Relaxed surfaces of Sr5Cu2O8 (I4/mmm)

Miller indices refer to the conventional cell with roughly a = 8.2 Å, c = 6.6 Å. A slab's termination, or an adsorbate's site, needn't be the most stable one. Unless it was free, the lattice is the bulk crystal's, which may come from another functional.

A (101) slab with N added as an adsorbate (4 Cu, 1 N, 16 O and 10 Sr atoms, net moment 1 μB), relaxed in RPBE with the first 21 atoms held:
31
Lattice="6.7208 0 0 1.654 6.5142 0 0 0 25.7242" pbc="T T F"
O 7.081 5.508 6.67
Sr 7.155 3.33 7.584
Sr 4.988 6.115 7.584
Cu 8.301 6.457 7.687
O 5.384 1.426 7.894
O 2.707 4.868 7.894
O 1.342 1.044 8.538
Sr 3.286 2.556 9.188
O 5.444 4.235 9.232
O 3.856 0.197 10.293
O 1.14 3.689 10.293
Cu 6.662 5.182 10.348
Sr 6.134 1.85 10.412
Sr 3.302 5.491 10.412
O 7.832 6.092 11.566
O 3.851 2.995 11.658
Sr 3.894 0.723 12.812
Sr 1.659 3.597 12.812
O 6.173 2.376 12.931
Cu 5.021 3.905 12.876
O 3.822 5.398 12.931
O 6.217 4.836 14.047
O 1.821 1.417 14.298
Sr 8.167 6.355 14.335
O 4.704 1.187 15.468
O 2.309 4.265 15.467
N 2.062 1.603 15.596
Sr 6.621 2.995 15.767
Sr 4.524 5.674 15.764
Cu 3.494 2.714 15.985
O 4.791 3.723 16.902

A (101) slab with N added as an adsorbate (4 Cu, 1 N, 16 O and 10 Sr atoms, net moment 1 μB), relaxed in RPBE with the first 21 atoms held:
31
Lattice="6.7208 0 0 1.654 6.5142 0 0 0 25.7242" pbc="T T F"
O 7.081 5.508 6.67
Sr 7.155 3.33 7.584
Sr 4.988 6.115 7.584
Cu 8.301 6.457 7.687
O 5.384 1.426 7.894
O 2.707 4.868 7.894
O 1.342 1.044 8.538
Sr 3.286 2.556 9.188
O 5.444 4.235 9.232
O 3.856 0.197 10.293
O 1.14 3.689 10.293
Cu 6.662 5.182 10.348
Sr 6.134 1.85 10.412
Sr 3.302 5.491 10.412
O 7.832 6.092 11.566
O 3.851 2.995 11.658
Sr 3.894 0.723 12.812
Sr 1.659 3.597 12.812
O 6.173 2.376 12.931
Cu 5.021 3.905 12.876
O 3.822 5.398 12.931
O 6.197 4.82 14.044
Sr 8.169 6.356 14.246
O 2.1 1.633 14.746
O 4.65 1.161 15.327
O 2.27 4.219 15.327
Cu 3.474 2.7 15.654
N 1.414 1.102 15.761
Sr 6.57 2.991 15.795
Sr 4.509 5.628 15.788
O 4.606 3.582 16.843

A (101) slab with N added as an adsorbate (4 Cu, 1 N, 16 O and 10 Sr atoms, net moment 1 μB), relaxed in RPBE with the first 21 atoms held:
31
Lattice="6.7208 0 0 1.654 6.5142 0 0 0 25.7242" pbc="T T F"
O 7.081 5.508 6.67
Sr 7.155 3.33 7.584
Sr 4.988 6.115 7.584
Cu 8.301 6.457 7.687
O 5.384 1.426 7.894
O 2.707 4.868 7.894
O 1.342 1.044 8.538
Sr 3.286 2.556 9.188
O 5.444 4.235 9.232
O 3.856 0.197 10.293
O 1.14 3.689 10.293
Cu 6.662 5.182 10.348
Sr 6.134 1.85 10.412
Sr 3.302 5.491 10.412
O 7.832 6.092 11.566
O 3.851 2.995 11.658
Sr 3.894 0.723 12.812
Sr 1.659 3.597 12.812
O 6.173 2.376 12.931
Cu 5.021 3.905 12.876
O 3.822 5.398 12.931
Sr 0.309 0.237 13.847
O 6.773 5.257 14.495
O 2.219 1.752 14.614
Cu 3.511 2.72 15.538
Sr 6.982 3.266 15.964
Sr 4.82 5.938 15.989
O 4.749 3.661 16.436
O 0.572 0.116 16.652
N 8.008 5.829 17.056
O 6.989 6.397 17.522

A (101) slab (4 Cu, 16 O and 10 Sr atoms), relaxed in RPBE with the first 21 atoms held:
30
Lattice="6.7208 0 0 1.654 6.5142 0 0 0 25.7242" pbc="T T F"
O 7.081 5.508 6.67
Sr 7.155 3.33 7.584
Sr 4.988 6.115 7.584
Cu 8.301 6.457 7.687
O 5.384 1.426 7.894
O 2.707 4.868 7.894
O 1.342 1.044 8.538
Sr 3.286 2.556 9.188
O 5.444 4.235 9.232
O 3.856 0.197 10.293
O 1.14 3.689 10.293
Cu 6.662 5.182 10.348
Sr 6.134 1.85 10.412
Sr 3.302 5.491 10.412
O 7.832 6.092 11.566
O 3.851 2.995 11.658
Sr 3.894 0.723 12.812
Sr 1.659 3.597 12.812
O 6.173 2.376 12.931
Cu 5.021 3.905 12.876
O 3.822 5.398 12.931
Sr 0.02 0.016 14.037
O 6.237 4.851 13.991
O 1.96 1.525 14.686
O 4.64 1.144 15.331
O 2.251 4.216 15.331
Cu 3.377 2.626 15.537
Sr 6.692 2.969 15.639
Sr 4.525 5.755 15.639
O 4.596 3.575 16.551

A (101) slab with O added as an adsorbate (4 Cu, 17 O and 10 Sr atoms), relaxed in RPBE with the first 21 atoms held:
31
Lattice="6.7208 0 0 1.654 6.5142 0 0 0 25.7242" pbc="T T F"
O 7.081 5.508 6.67
Sr 7.155 3.33 7.584
Sr 4.988 6.115 7.584
Cu 8.301 6.457 7.687
O 5.384 1.426 7.894
O 2.707 4.868 7.894
O 1.342 1.044 8.538
Sr 3.286 2.556 9.188
O 5.444 4.235 9.232
O 3.856 0.197 10.293
O 1.14 3.689 10.293
Cu 6.662 5.182 10.348
Sr 6.134 1.85 10.412
Sr 3.302 5.491 10.412
O 7.832 6.092 11.566
O 3.851 2.995 11.658
Sr 3.894 0.723 12.812
Sr 1.659 3.597 12.812
O 6.173 2.376 12.931
Cu 5.021 3.905 12.876
O 3.822 5.398 12.931
Sr 0.132 0.103 13.971
O 6.235 4.832 14.011
O 2.076 1.618 14.605
O 4.712 1.211 15.348
O 2.122 4.085 15.421
Cu 3.445 2.625 15.574
Sr 6.583 2.896 15.7
Sr 4.686 5.882 15.793
O 2.215 5.369 16.091
O 4.577 3.631 16.607

A (101) slab with O added as an adsorbate (4 Cu, 17 O and 10 Sr atoms), relaxed in RPBE with the first 21 atoms held:
31
Lattice="6.7208 0 0 1.654 6.5142 0 0 0 25.7242" pbc="T T F"
O 7.081 5.508 6.67
Sr 7.155 3.33 7.584
Sr 4.988 6.115 7.584
Cu 8.301 6.457 7.687
O 5.384 1.426 7.894
O 2.707 4.868 7.894
O 1.342 1.044 8.538
Sr 3.286 2.556 9.188
O 5.444 4.235 9.232
O 3.856 0.197 10.293
O 1.14 3.689 10.293
Cu 6.662 5.182 10.348
Sr 6.134 1.85 10.412
Sr 3.302 5.491 10.412
O 7.832 6.092 11.566
O 3.851 2.995 11.658
Sr 3.894 0.723 12.812
Sr 1.659 3.597 12.812
O 6.173 2.376 12.931
Cu 5.021 3.905 12.876
O 3.822 5.398 12.931
Sr 0.165 0.025 13.98
O 6.206 4.848 13.99
O 2.013 1.639 14.742
O 2.216 4.352 15.347
O 5.097 0.85 15.381
Sr 6.675 3.056 15.709
Sr 4.525 5.84 15.691
Cu 3.236 2.819 15.819
O 4.231 1.297 16.453
O 4.566 3.777 16.677

A (101) slab with O added as an adsorbate (4 Cu, 17 O and 10 Sr atoms), relaxed in RPBE with the first 21 atoms held:
31
Lattice="6.7208 0 0 1.654 6.5142 0 0 0 25.7242" pbc="T T F"
O 7.081 5.508 6.67
Sr 7.155 3.33 7.584
Sr 4.988 6.115 7.584
Cu 8.301 6.457 7.687
O 5.384 1.426 7.894
O 2.707 4.868 7.894
O 1.342 1.044 8.538
Sr 3.286 2.556 9.188
O 5.444 4.235 9.232
O 3.856 0.197 10.293
O 1.14 3.689 10.293
Cu 6.662 5.182 10.348
Sr 6.134 1.85 10.412
Sr 3.302 5.491 10.412
O 7.832 6.092 11.566
O 3.851 2.995 11.658
Sr 3.894 0.723 12.812
Sr 1.659 3.597 12.812
O 6.173 2.376 12.931
Cu 5.021 3.905 12.876
O 3.822 5.398 12.931
O 6.187 4.86 14.045
Sr 1.778 6.471 14.052
O 1.986 1.501 14.696
O 2.174 4.223 15.256
O 4.674 1.328 15.442
Cu 3.309 2.704 15.558
Sr 6.71 2.95 15.622
Sr 4.738 5.932 15.837
O 4.055 3.825 16.986
O 5.417 4.026 17.335

A (101) slab with O added as an adsorbate (4 Cu, 17 O and 10 Sr atoms), relaxed in RPBE with the first 21 atoms held:
31
Lattice="6.7208 0 0 1.654 6.5142 0 0 0 25.7242" pbc="T T F"
O 7.081 5.508 6.67
Sr 7.155 3.33 7.584
Sr 4.988 6.115 7.584
Cu 8.301 6.457 7.687
O 5.384 1.426 7.894
O 2.707 4.868 7.894
O 1.342 1.044 8.538
Sr 3.286 2.556 9.188
O 5.444 4.235 9.232
O 3.856 0.197 10.293
O 1.14 3.689 10.293
Cu 6.662 5.182 10.348
Sr 6.134 1.85 10.412
Sr 3.302 5.491 10.412
O 7.832 6.092 11.566
O 3.851 2.995 11.658
Sr 3.894 0.723 12.812
Sr 1.659 3.597 12.812
O 6.173 2.376 12.931
Cu 5.021 3.905 12.876
O 3.822 5.398 12.931
O 6.229 4.847 14.008
Sr 8.249 6.415 14.218
O 2.043 1.592 14.686
O 4.631 1.18 15.345
O 2.281 4.202 15.344
Cu 3.425 2.667 15.598
Sr 6.63 2.981 15.732
Sr 4.523 5.699 15.736
O 1.315 1.025 15.88
O 4.566 3.556 16.711

A (101) slab with O added as an adsorbate (4 Cu, 17 O and 10 Sr atoms), relaxed in RPBE with the first 21 atoms held:
31
Lattice="6.7208 0 0 1.654 6.5142 0 0 0 25.7242" pbc="T T F"
O 7.081 5.508 6.67
Sr 7.155 3.33 7.584
Sr 4.988 6.115 7.584
Cu 8.301 6.457 7.687
O 5.384 1.426 7.894
O 2.707 4.868 7.894
O 1.342 1.044 8.538
Sr 3.286 2.556 9.188
O 5.444 4.235 9.232
O 3.856 0.197 10.293
O 1.14 3.689 10.293
Cu 6.662 5.182 10.348
Sr 6.134 1.85 10.412
Sr 3.302 5.491 10.412
O 7.832 6.092 11.566
O 3.851 2.995 11.658
Sr 3.894 0.723 12.812
Sr 1.659 3.597 12.812
O 6.173 2.376 12.931
Cu 5.021 3.905 12.876
O 3.822 5.398 12.931
O 6.222 4.838 14.027
Sr 6.7 0.033 14.077
O 1.926 1.485 14.704
O 4.618 1.111 15.325
O 2.332 4.216 15.342
Cu 3.371 2.559 15.545
Sr 4.546 5.791 15.62
Sr 6.842 3.028 15.722
O 4.552 3.575 16.757
O 5.383 2.91 17.659

A (101) slab with CO added as an adsorbate (1 C, 4 Cu, 17 O and 10 Sr atoms), relaxed in RPBE with the first 21 atoms held:
32
Lattice="6.7208 0 0 1.654 6.5142 0 0 0 25.7242" pbc="T T F"
O 7.081 5.508 6.67
Sr 7.155 3.33 7.584
Sr 4.988 6.115 7.584
Cu 8.301 6.457 7.687
O 5.384 1.426 7.894
O 2.707 4.868 7.894
O 1.342 1.044 8.538
Sr 3.286 2.556 9.188
O 5.444 4.235 9.232
O 3.856 0.197 10.293
O 1.14 3.689 10.293
Cu 6.662 5.182 10.348
Sr 6.134 1.85 10.412
Sr 3.302 5.491 10.412
O 7.832 6.092 11.566
O 3.851 2.995 11.658
Sr 3.894 0.723 12.812
Sr 1.659 3.597 12.812
O 6.173 2.376 12.931
Cu 5.021 3.905 12.876
O 3.822 5.398 12.931
Sr 0.016 0.03 14.032
O 6.238 4.853 13.992
O 1.97 1.53 14.677
O 4.637 1.137 15.336
O 2.267 4.216 15.327
Cu 3.385 2.621 15.533
Sr 4.52 5.745 15.627
Sr 6.732 2.976 15.677
O 4.599 3.566 16.562
C 5.964 2.069 18.449
O 5.254 1.808 19.306

A (101) slab with CO added as an adsorbate (1 C, 4 Cu, 17 O and 10 Sr atoms), relaxed in RPBE with the first 21 atoms held:
32
Lattice="6.7208 0 0 1.654 6.5142 0 0 0 25.7242" pbc="T T F"
O 7.081 5.508 6.67
Sr 7.155 3.33 7.584
Sr 4.988 6.115 7.584
Cu 8.301 6.457 7.687
O 5.384 1.426 7.894
O 2.707 4.868 7.894
O 1.342 1.044 8.538
Sr 3.286 2.556 9.188
O 5.444 4.235 9.232
O 3.856 0.197 10.293
O 1.14 3.689 10.293
Cu 6.662 5.182 10.348
Sr 6.134 1.85 10.412
Sr 3.302 5.491 10.412
O 7.832 6.092 11.566
O 3.851 2.995 11.658
Sr 3.894 0.723 12.812
Sr 1.659 3.597 12.812
O 6.173 2.376 12.931
Cu 5.021 3.905 12.876
O 3.822 5.398 12.931
Sr 0.038 0.012 14.027
O 6.235 4.853 13.993
O 1.972 1.535 14.678
O 4.652 1.152 15.337
O 2.253 4.224 15.337
Cu 3.382 2.636 15.536
Sr 6.688 2.973 15.62
Sr 4.531 5.773 15.681
O 4.6 3.573 16.564
C 3.576 0.547 18.498
O 4.115 1.006 19.389

A (101) slab with CO added as an adsorbate (1 C, 4 Cu, 17 O and 10 Sr atoms), relaxed in RPBE with the first 21 atoms held:
32
Lattice="6.7208 0 0 1.654 6.5142 0 0 0 25.7242" pbc="T T F"
O 7.081 5.508 6.67
Sr 7.155 3.33 7.584
Sr 4.988 6.115 7.584
Cu 8.301 6.457 7.687
O 5.384 1.426 7.894
O 2.707 4.868 7.894
O 1.342 1.044 8.538
Sr 3.286 2.556 9.188
O 5.444 4.235 9.232
O 3.856 0.197 10.293
O 1.14 3.689 10.293
Cu 6.662 5.182 10.348
Sr 6.134 1.85 10.412
Sr 3.302 5.491 10.412
O 7.832 6.092 11.566
O 3.851 2.995 11.658
Sr 3.894 0.723 12.812
Sr 1.659 3.597 12.812
O 6.173 2.376 12.931
Cu 5.021 3.905 12.876
O 3.822 5.398 12.931
Sr 0.322 0.26 13.856
O 6.273 4.83 14.023
O 2.154 1.706 14.439
Cu 3.176 2.817 15.505
O 5.321 0.712 15.811
Sr 6.472 3.119 15.927
Sr 4.625 6.046 16.21
O 4.32 3.77 16.485
C 7.639 6.34 16.55
O 2.205 6.471 16.592
O 6.991 5.391 17.128
